Relaxed structures: Fm-3m ZrN(100) on Fm-3m TiC(100)

8 cells of ZrN(100) on 9 of TiC(100), with [010] along [011]; the film is strained by +0.2% and +0.2% in the plane and +0.2% along its normal. The learned potential PET-MAD placed the film on the substrate, for up to three pairs of terminations. DFT then relaxed up to 6 Å on each side of the interface, with the rest of the substrate held and the rest of the film rigid, and the same atoms of each slab alone.

The interface (54 C, 48 N, 54 Ti and 48 Zr atoms), relaxed in r2SCAN+rVV10:
204
Lattice="9.1767 0 0 0 9.1767 0 0 0 38.4" pbc="T T F"
C -0.001 0 6.682
C 3.058 0 6.682
C 6.117 0 6.682
C -0.001 3.059 6.682
C 3.058 3.059 6.682
C 6.117 3.059 6.682
C -0.001 6.118 6.682
C 3.058 6.118 6.682
C 6.117 6.118 6.682
Ti 1.528 1.53 6.782
Ti 4.587 1.53 6.782
Ti 7.646 1.53 6.782
Ti 1.528 4.589 6.782
Ti 4.587 4.589 6.782
Ti 7.646 4.589 6.782
Ti 1.528 7.648 6.782
Ti 4.587 7.648 6.782
Ti 7.646 7.648 6.782
Ti 3.058 0.002 8.871
Ti 6.117 0.002 8.871
Ti 9.176 0.002 8.871
C 1.528 1.529 8.855
C 4.587 1.529 8.855
C 7.645 1.529 8.855
Ti 3.058 3.061 8.871
Ti 6.117 3.061 8.871
Ti 9.176 3.061 8.871
C 1.528 4.588 8.855
C 4.587 4.588 8.855
C 7.645 4.588 8.855
Ti 3.058 6.12 8.871
Ti 6.117 6.12 8.871
Ti 9.176 6.12 8.871
C 1.528 7.647 8.855
C 4.587 7.647 8.855
C 7.645 7.647 8.855
C 0 -0.001 11.008
C 3.058 -0.001 11.008
C 6.117 -0.001 11.008
Ti 1.528 1.532 11.016
Ti 4.587 1.532 11.016
Ti 7.646 1.532 11.016
C 0 3.058 11.008
C 3.058 3.058 11.008
C 6.117 3.058 11.008
Ti 1.528 4.591 11.016
Ti 4.587 4.591 11.016
Ti 7.646 4.591 11.016
C 0 6.117 11.008
C 3.058 6.117 11.008
C 6.117 6.117 11.008
Ti 1.528 7.65 11.016
Ti 4.587 7.65 11.016
Ti 7.646 7.65 11.016
Ti 0.001 0.001 13.158
Ti 3.056 0.001 13.157
Ti 6.117 0.001 13.171
C 1.529 1.528 13.186
C 4.588 1.53 13.188
C 7.646 1.53 13.188
Ti 3.061 3.057 13.165
Ti 6.117 3.062 13.158
Ti 9.174 3.057 13.165
C 1.529 4.589 13.184
C 4.59 4.589 13.186
C 7.644 4.589 13.186
Ti 3.061 6.121 13.165
Ti 6.117 6.117 13.157
Ti 9.174 6.121 13.165
C 4.588 7.648 13.188
C 7.646 7.648 13.188
C 1.529 7.65 13.186
Ti 1.529 1.544 15.298
Ti 4.6 1.518 15.306
Ti 7.635 1.518 15.306
C 3.059 3.059 15.347
C 9.175 3.059 15.347
Ti 1.529 4.59 15.298
Ti 4.573 4.589 15.299
Ti 7.661 4.589 15.298
C 3.059 6.119 15.347
C 9.175 6.119 15.347
Ti 1.529 7.633 15.299
Ti 4.599 7.659 15.306
Ti 7.635 7.66 15.306
C 3.059 0.001 15.355
C 6.117 0 15.359
C 9.175 0.001 15.355
C 6.117 3.059 15.355
C 6.117 6.119 15.355
Ti 0.017 0 17.366
Ti 3.04 0 17.365
Ti 3.074 3.044 17.395
Ti 9.16 3.044 17.395
Ti 6.117 3.077 17.366
Ti 3.074 6.134 17.397
Ti 6.117 6.1 17.364
Ti 9.16 6.134 17.396
Ti 6.117 0 17.506
C 1.529 4.59 17.538
C 4.609 1.509 17.596
C 7.625 1.509 17.596
C 1.529 1.56 17.619
C 4.557 4.588 17.617
C 7.677 4.588 17.618
C 1.529 7.617 17.617
C 4.608 7.668 17.599
C 7.626 7.669 17.598
Zr 1.525 2.208 20.017
Zr 3.892 4.579 20.02
Zr 8.332 4.579 20.018
Zr 1.525 6.945 20.02
Zr 6.112 2.212 20.144
Zr 6.112 6.943 20.148
Zr 3.89 9.163 20.147
Zr 8.336 9.164 20.146
N 6.113 9.167 20.179
N 3.776 2.326 20.255
N 8.45 2.326 20.255
N 1.524 4.576 20.341
N 6.113 4.576 20.27
N 3.776 6.829 20.254
N 8.45 6.829 20.254
N 1.524 9.166 20.27
N 1.524 2.275 22.39
N 6.113 2.281 22.374
Zr 1.524 4.577 22.434
N 3.827 4.577 22.389
N 8.398 4.577 22.389
N 1.524 6.88 22.389
N 6.112 6.874 22.374
N 3.821 9.165 22.374
N 8.404 9.165 22.374
Zr 3.783 2.318 22.477
Zr 8.443 2.319 22.476
Zr 6.113 4.576 22.467
Zr 3.783 6.836 22.479
Zr 8.442 6.836 22.478
Zr 1.524 9.166 22.467
Zr 6.113 9.167 22.499
Zr 1.524 2.283 24.758
N 3.818 2.283 24.758
Zr 6.113 2.283 24.758
N 8.407 2.283 24.758
N 1.524 4.577 24.758
Zr 3.818 4.577 24.758
N 6.113 4.577 24.758
Zr 8.407 4.577 24.758
Zr 1.524 6.871 24.758
N 3.818 6.871 24.758
Zr 6.113 6.871 24.758
N 8.407 6.871 24.758
N 1.524 9.165 24.758
Zr 3.818 9.165 24.758
N 6.113 9.165 24.758
Zr 8.407 9.165 24.758
N 1.524 2.283 27.052
Zr 3.818 2.283 27.052
N 6.113 2.283 27.052
Zr 8.407 2.283 27.052
Zr 1.524 4.577 27.052
N 3.818 4.577 27.052
Zr 6.113 4.577 27.052
N 8.407 4.577 27.052
N 1.524 6.871 27.052
Zr 3.818 6.871 27.052
N 6.113 6.871 27.052
Zr 8.407 6.871 27.052
Zr 1.524 9.165 27.052
N 3.818 9.165 27.052
Zr 6.113 9.165 27.052
N 8.407 9.165 27.052
Zr 1.523 2.282 29.327
Zr 6.111 2.282 29.327
Zr 3.817 4.576 29.327
Zr 8.405 4.576 29.327
Zr 1.523 6.87 29.327
Zr 6.111 6.87 29.327
Zr 3.817 9.164 29.327
Zr 8.405 9.164 29.327
N 3.819 2.281 29.359
N 8.407 2.281 29.359
N 1.524 4.575 29.359
N 6.113 4.575 29.359
N 3.819 6.87 29.359
N 8.407 6.87 29.359
N 1.524 9.164 29.359
N 6.113 9.164 29.359
Zr 3.818 2.282 31.51
Zr 8.407 2.282 31.51
Zr 1.524 4.577 31.51
Zr 6.112 4.577 31.51
Zr 3.818 6.871 31.51
Zr 8.407 6.871 31.51
Zr 1.524 9.165 31.51
Zr 6.112 9.165 31.51
N 1.525 2.282 31.71
N 6.113 2.282 31.71
N 3.819 4.576 31.71
N 8.407 4.576 31.71
N 1.525 6.87 31.71
N 6.113 6.87 31.71
N 3.819 9.165 31.71
N 8.407 9.165 31.71

The strained slab of Fm-3m ZrN(100) alone (48 N and 48 Zr atoms), relaxed in r2SCAN+rVV10:
96
Lattice="9.1767 0 0 0 9.1767 0 0 0 25.6" pbc="T T F"
N 3.821 2.284 7.044
N 8.409 2.284 7.044
N 1.526 4.578 7.044
N 6.115 4.578 7.044
N 3.821 6.872 7.044
N 8.409 6.872 7.044
N 1.527 9.166 7.044
N 6.115 9.166 7.044
Zr 1.527 2.284 7.21
Zr 6.115 2.284 7.21
Zr 3.821 4.578 7.21
Zr 8.409 4.578 7.21
Zr 1.527 6.872 7.21
Zr 6.115 6.872 7.21
Zr 3.821 9.166 7.21
Zr 8.409 9.166 7.21
N 1.527 2.284 9.358
Zr 3.821 2.284 9.413
N 6.115 2.284 9.358
Zr 8.409 2.284 9.413
Zr 1.527 4.578 9.413
N 3.821 4.578 9.358
Zr 6.115 4.578 9.413
N 8.409 4.578 9.358
N 1.527 6.872 9.358
Zr 3.821 6.872 9.413
N 6.115 6.872 9.358
Zr 8.409 6.872 9.413
Zr 1.526 9.166 9.413
N 3.821 9.166 9.358
Zr 6.115 9.166 9.413
N 8.409 9.166 9.358
Zr 1.527 2.284 11.653
N 3.821 2.284 11.653
Zr 6.115 2.284 11.653
N 8.409 2.284 11.653
N 1.527 4.578 11.653
Zr 3.821 4.578 11.653
N 6.115 4.578 11.653
Zr 8.409 4.578 11.653
Zr 1.527 6.872 11.653
N 3.821 6.872 11.653
Zr 6.115 6.872 11.653
N 8.409 6.872 11.653
N 1.527 9.166 11.653
Zr 3.821 9.166 11.653
N 6.115 9.166 11.653
Zr 8.409 9.166 11.653
N 1.527 2.284 13.947
Zr 3.821 2.284 13.947
N 6.115 2.284 13.947
Zr 8.409 2.284 13.947
Zr 1.527 4.578 13.947
N 3.821 4.578 13.947
Zr 6.115 4.578 13.947
N 8.409 4.578 13.947
N 1.527 6.872 13.947
Zr 3.821 6.872 13.947
N 6.115 6.872 13.947
Zr 8.409 6.872 13.947
Zr 1.527 9.166 13.947
N 3.821 9.166 13.947
Zr 6.115 9.166 13.947
N 8.409 9.166 13.947
Zr 1.525 2.283 16.222
Zr 6.114 2.283 16.222
Zr 3.82 4.577 16.222
Zr 8.408 4.577 16.222
Zr 1.525 6.871 16.222
Zr 6.114 6.871 16.222
Zr 3.82 9.165 16.222
Zr 8.408 9.165 16.222
N 3.821 2.282 16.255
N 8.409 2.282 16.255
N 1.527 4.576 16.255
N 6.115 4.576 16.255
N 3.821 6.87 16.255
N 8.409 6.87 16.255
N 1.527 9.165 16.255
N 6.115 9.165 16.255
Zr 3.821 2.283 18.405
Zr 8.409 2.283 18.405
Zr 1.526 4.577 18.405
Zr 6.115 4.577 18.405
Zr 3.821 6.872 18.405
Zr 8.409 6.872 18.405
Zr 1.526 9.166 18.405
Zr 6.115 9.166 18.405
N 1.527 2.283 18.606
N 6.115 2.283 18.606
N 3.821 4.577 18.606
N 8.41 4.577 18.606
N 1.527 6.871 18.606
N 6.115 6.871 18.606
N 3.821 9.165 18.606
N 8.41 9.165 18.606
